Relaxed point defects in GaSiCuSe4 (I-4)

Each is one defect in a periodic cell, named by the atoms that it adds and removes. Nearby atoms may have rearranged, and its site needn't be the most stable one. Unless it was free, the lattice is the bulk crystal's, which may come from another functional.

As in place of one Se atom (AsCu8Ga8Se31Si8, charge +1), loosely relaxed in r2SCAN:
56
Lattice="-10.6134 0 0 0 -10.6134 0 -5.3067 -5.3067 11.2864" pbc="T T T"
Ga -5.312 -10.603 0.014
Ga -5.299 -5.292 0.036
Si -2.681 -2.68 0.042
Si -7.962 -2.616 0.02
Se -0.885 -7.134 1.286
As -9.639 -8.912 1.363
Se -6.778 -6.617 1.442
Se -1.475 -1.336 1.443
Se -3.82 -9.298 1.466
Se -9.138 -3.972 1.473
Se -3.824 -4.038 1.515
Se -6.826 -1.23 1.48
Cu -5.309 -7.946 2.814
Cu -10.629 -2.648 2.839
Cu -5.329 -2.623 2.807
Cu -10.512 -8.037 3.42
Se -9.301 -11.789 4.209
Se -3.992 -11.801 4.203
Se -6.651 -9.41 4.177
Se -3.972 -6.485 4.184
Se -11.954 -4.124 4.195
Se -6.636 -4.089 4.198
Se -12.045 -9.504 4.284
Se -9.194 -6.384 4.29
Ga -2.655 -13.261 5.644
Si -5.324 -10.606 5.643
Si -5.313 -5.302 5.644
Ga -7.967 -13.253 5.65
Si -10.62 -10.644 5.703
Ga -7.926 -7.968 5.678
Ga -2.694 -7.931 5.684
Si -10.638 -5.267 5.703
Se -11.79 -11.988 7.144
Se -6.485 -11.962 7.102
Se -9.425 -9.268 7.108
Se -4.162 -9.248 7.105
Se -11.801 -6.656 7.125
Se -6.468 -6.66 7.12
Se -4.119 -3.966 7.089
Se -9.456 -3.92 7.127
Cu -7.956 -10.622 8.421
Cu -13.194 -10.503 8.366
Cu -8.068 -5.404 8.365
Cu -13.274 -5.299 8.445
Se -6.694 -14.564 9.671
Se -14.53 -11.994 9.669
Se -14.601 -6.757 9.831
Se -11.982 -14.459 9.868
Se -9.222 -12.05 9.893
Se -6.663 -9.19 9.873
Se -11.922 -9.121 9.873
Se -9.323 -6.797 9.863
Si -7.937 -13.426 11.188
Si -13.306 -13.162 11.225
Ga -15.753 -10.556 11.169
Ga -5.395 -5.333 11.212

As in place of one Se atom (AsCu16Ga16Se63Si16, charge -1), relaxed in r2SCAN:
112
Lattice="10.6134 10.6134 0 -10.6134 10.6134 0 0 10.6134 11.2864" pbc="T T T"
Si 2.657 7.955 0.001
Si -2.655 13.266 -0.001
Si 2.658 13.268 0
Ga -5.317 15.914 0.007
Si -2.642 18.581 0.012
Ga -10.507 10.694 0.11
Si -8.018 13.206 0.081
Se -3.838 6.617 1.439
Se 1.446 6.628 1.436
Se -6.754 9.267 1.449
Se -3.857 11.931 1.433
Se 1.454 11.935 1.443
Se 6.761 11.937 1.44
Se -3.851 17.244 1.441
Se 1.461 17.235 1.439
Se -1.487 3.998 1.461
Se -1.471 9.303 1.461
Se 3.834 9.303 1.459
Se -6.766 14.627 1.454
Se -1.471 14.606 1.459
Se 3.839 14.605 1.46
Se -1.474 19.914 1.452
As -9.061 11.863 1.61
Cu 0.036 2.626 2.737
Cu -5.293 7.941 2.817
Cu -0.004 7.96 2.818
Cu 5.304 7.961 2.818
Cu -5.311 13.276 2.804
Cu -0.005 13.266 2.819
Cu 5.305 13.262 2.819
Cu -0.009 18.571 2.802
Se -1.327 6.505 4.201
Se -3.971 9.423 4.188
Se 1.335 9.423 4.192
Se -6.627 11.804 4.183
Se -1.326 11.808 4.2
Se 3.981 11.808 4.205
Se -9.302 14.733 4.177
Se -3.969 14.729 4.19
Se 1.337 14.73 4.189
Se 6.643 14.728 4.191
Se -6.638 17.117 4.195
Se -1.324 17.114 4.194
Se 3.981 17.115 4.198
Se -3.969 20.045 4.185
Se 1.332 20.034 4.18
Se -1.323 22.451 4.193
Si -5.304 10.622 5.645
Ga -7.975 13.266 5.614
Ga -2.658 13.267 5.649
Si -5.305 15.922 5.642
Si 0.001 15.92 5.648
Si 5.309 15.92 5.648
Ga -2.66 18.572 5.637
Ga 2.641 18.577 5.64
Ga 7.955 18.573 5.644
Si -0.004 21.235 5.631
Si 0.007 10.617 5.653
Ga 2.646 13.262 5.652
Si -10.602 15.926 5.651
Ga -7.965 18.569 5.653
Si -5.302 21.224 5.655
Ga -2.659 23.87 5.654
Se -1.203 9.288 7.092
Se 1.19 11.948 7.117
Se -4.121 11.953 7.109
Se -6.512 14.583 7.073
Se -1.194 14.587 7.095
Se 4.102 14.596 7.094
Se -9.435 17.274 7.12
Se -4.123 17.262 7.102
Se 1.182 17.263 7.101
Se 6.488 17.264 7.107
Se -6.514 19.902 7.095
Se -1.2 19.9 7.081
Se 4.109 19.898 7.087
Se -4.138 22.572 7.12
Se 1.184 22.569 7.091
Se -1.198 25.21 7.091
Cu -2.659 15.919 8.464
Cu 2.645 15.927 8.473
Cu 7.957 15.924 8.463
Cu -7.963 21.227 8.506
Cu -2.661 21.224 8.46
Cu 2.645 21.228 8.456
Cu 7.956 21.229 8.479
Cu 2.648 26.527 8.454
Se -1.309 12.062 9.843
Se -3.982 14.454 9.835
Se 1.342 14.464 9.838
Se -6.619 17.37 9.82
Se -1.316 17.385 9.829
Se 3.995 17.395 9.826
Se -9.302 19.751 9.844
Se -3.982 19.766 9.838
Se 1.326 19.77 9.838
Se 6.63 19.761 9.838
Se -6.621 22.721 9.825
Se -1.317 22.69 9.825
Se 3.987 22.688 9.829
Se -3.976 25.078 9.837
Se 1.324 25.071 9.837
Se -1.32 27.996 9.83
Si -2.633 13.257 11.275
Ga -5.307 15.913 11.276
Ga -0.003 15.887 11.273
Si -7.958 18.573 11.27
Si -2.649 18.574 11.283
Ga -5.343 21.238 11.262
Ga -0.008 21.223 11.282
Ga 5.308 21.221 11.285
Ga -0.006 26.535 11.285

As in place of one Se atom (AsCu16Ga16Se63Si16, atomic moments summing to 0.6 μB), relaxed in r2SCAN:
112
Lattice="10.6134 10.6134 0 -10.6134 10.6134 0 0 10.6134 11.2864" pbc="T T T"
Si -2.638 7.956 0.005
Ga -10.568 10.608 0.025
Si -7.944 13.239 0.012
Ga 5.301 15.909 0.003
Se -1.409 3.947 1.449
Se 1.472 6.63 1.446
Se -6.825 9.36 1.438
Se -3.847 11.932 1.434
Se 1.457 11.932 1.44
Se 6.768 11.927 1.445
Se -6.755 14.614 1.446
Se -3.85 17.238 1.44
Se 1.461 17.242 1.435
Se -1.474 19.899 1.444
Se -3.862 6.637 1.45
Se -1.467 9.301 1.464
Se 3.842 9.304 1.457
As -9.188 11.939 1.505
Se -1.467 14.608 1.457
Se 3.836 14.604 1.463
Cu -5.343 7.995 2.784
Cu 0.002 7.955 2.815
Cu 5.305 7.956 2.813
Cu -5.307 13.264 2.811
Cu -0.003 13.263 2.813
Cu 5.308 13.262 2.814
Cu -0.007 18.567 2.809
Cu 0.028 23.859 2.867
Se -1.323 6.498 4.194
Se -3.981 9.43 4.17
Se 1.34 9.42 4.182
Se -6.641 11.814 4.191
Se -1.327 11.804 4.189
Se 3.987 11.802 4.191
Se -3.969 14.728 4.186
Se 1.339 14.73 4.178
Se 6.648 14.729 4.181
Se -9.264 14.751 4.206
Se -6.631 17.112 4.196
Se -1.325 17.11 4.194
Se 3.978 17.126 4.18
Se -3.965 20.034 4.181
Se 1.33 20.036 4.185
Se -1.343 22.415 4.217
Ga -2.665 7.96 5.625
Si -5.308 10.615 5.637
Si 0.007 10.613 5.639
Ga -2.656 13.262 5.64
Ga 2.651 13.261 5.634
Si -5.299 15.92 5.646
Si 0.006 15.915 5.642
Si 5.312 15.93 5.629
Ga -7.961 18.57 5.643
Ga -2.655 18.568 5.64
Ga 2.646 18.572 5.638
Si -5.297 21.221 5.643
Ga 7.945 13.268 5.659
Si -10.608 15.932 5.659
Si 0.005 21.222 5.654
Ga 2.654 23.88 5.653
Se -1.206 9.28 7.074
Se -4.13 11.954 7.097
Se 1.189 11.95 7.1
Se -6.497 14.59 7.096
Se -1.192 14.582 7.088
Se 4.117 14.593 7.071
Se -9.43 17.273 7.116
Se -4.118 17.26 7.106
Se 1.184 17.259 7.1
Se 6.488 17.267 7.093
Se -6.499 19.891 7.086
Se -1.195 19.888 7.094
Se 4.11 19.894 7.082
Se -4.129 22.564 7.114
Se 1.185 22.568 7.108
Se -1.193 25.203 7.092
Cu -7.96 15.923 8.464
Cu -2.652 15.915 8.457
Cu 2.66 15.922 8.45
Cu 7.952 15.921 8.451
Cu -7.961 21.219 8.466
Cu -2.655 21.222 8.463
Cu 2.655 21.224 8.461
Cu 7.947 21.219 8.451
Se -1.313 12.052 9.814
Se 1.351 14.456 9.823
Se -6.613 17.385 9.833
Se -1.309 17.37 9.837
Se 3.997 17.389 9.818
Se -9.299 19.742 9.804
Se -3.973 19.756 9.84
Se 1.33 19.766 9.837
Se 6.627 19.756 9.829
Se -6.605 22.695 9.798
Se -1.314 22.69 9.826
Se 3.995 22.691 9.826
Se -3.976 25.075 9.83
Se 1.33 25.073 9.837
Se -1.322 27.992 9.82
Se -3.962 14.46 9.852
Ga 0.038 15.911 11.273
Ga 5.309 15.92 11.281
Si -7.972 18.578 11.266
Si 2.668 18.573 11.283
Ga -5.308 21.238 11.259
Ga -0.004 21.221 11.281
Ga 5.31 21.219 11.278
Si 7.982 23.846 11.276
Si -2.647 23.884 11.282
Si 2.66 23.877 11.285
Ga -0.007 26.532 11.278
Si -2.651 29.182 11.285
